Relaxed surfaces of IrAl3 (P63/mmc)

Miller indices refer to the conventional cell with roughly a = 4.3 Å, c = 7.7 Å. A slab's termination, or an adsorbate's site, needn't be the most stable one. Unless it was free, the lattice is the bulk crystal's, which may come from another functional.

A (0001) slab (9 Al and 3 Ir atoms), relaxed in r2SCAN:
12
Lattice="4.2708 0 0 -2.1354 3.6986 0 0 0 24.6998" pbc="T T F"
Al 0 2.466 7.248
Al 0 0 8.297
Ir 2.135 1.233 8.525
Al 0 2.466 9.801
Al 2.135 1.233 11.018
Al 0 0 12.35
Ir 0 2.466 12.35
Al 2.135 1.233 13.682
Al 0 2.466 14.899
Ir 2.135 1.233 16.174
Al 0 0 16.403
Al 0 2.466 17.452

A (0001) slab with AlIr beyond the crystal's formula (22 Al and 8 Ir atoms), relaxed in r2SCAN:
30
Lattice="4.2708 0 0 0 7.3973 0 0 0 28.5716" pbc="T T F"
Al 2.135 1.249 7.287
Al 0 7.312 8.035
Al 2.135 3.775 8.118
Ir 0 2.398 8.524
Ir 2.135 6.257 8.574
Al 0 4.939 9.372
Al 2.135 1.222 9.833
Al 0 2.582 10.971
Al 2.135 6.047 10.97
Al 0 0.004 12.239
Ir 2.135 1.238 12.388
Al 2.135 3.695 12.357
Ir 0 4.929 12.351
Al 2.135 6.188 13.627
Al 0 2.441 13.669
Al 2.135 1.209 14.945
Al 0 4.956 14.902
Ir 0 2.468 16.221
Al 2.135 3.702 16.214
Ir 2.135 6.159 16.183
Al 0 7.394 16.333
Al 2.135 1.35 17.602
Al 0 4.816 17.601
Al 2.135 6.175 18.738
Al 0 2.458 19.199
Ir 2.135 1.141 19.997
Ir 0 5 20.047
Al 0 0.085 20.537
Al 2.135 3.622 20.454
Al 2.135 6.148 21.285

A (0001) slab with Al2 beyond the crystal's formula (20 Al and 6 Ir atoms), relaxed in r2SCAN:
26
Lattice="4.2708 0 0 0 7.3973 0 0 0 27.1716" pbc="T T F"
Al 2.135 1 7.253
Al 0 2.549 8.222
Al 2.135 6.024 8.222
Al 0 0.02 9.477
Al 2.135 3.722 9.633
Ir 0 4.946 9.692
Ir 2.135 1.286 9.851
Al 0 2.445 10.976
Al 2.135 6.238 10.955
Al 0 4.944 12.223
Al 2.135 1.277 12.292
Al 0 0.025 13.586
Ir 0 2.503 13.586
Al 2.135 3.739 13.586
Ir 2.135 6.193 13.586
Al 2.135 1.277 14.879
Al 0 4.944 14.948
Al 0 2.445 16.195
Al 2.135 6.238 16.217
Ir 2.135 1.286 17.32
Al 2.135 3.722 17.538
Ir 0 4.946 17.479
Al 0 0.02 17.695
Al 0 2.549 18.949
Al 2.135 6.024 18.949
Al 2.135 1 19.918

A (0001) slab with Al6 beyond the crystal's formula (12 Al and 2 Ir atoms), relaxed in r2SCAN:
14
Lattice="4.2708 0 0 -2.1354 3.6986 0 0 0 25.9357" pbc="T T F"
Al 0 2.466 6.927
Al 0 0 7.572
Al 2.135 1.233 8.49
Al 0 2.466 9.671
Al 0 0 10.845
Ir 2.135 1.233 11.082
Al 0 2.466 12.327
Al 2.135 1.233 13.609
Ir 0 2.466 14.853
Al 0 0 15.09
Al 2.135 1.233 16.265
Al 0 2.466 17.445
Al 0 0 18.364
Al 2.135 1.233 19.009
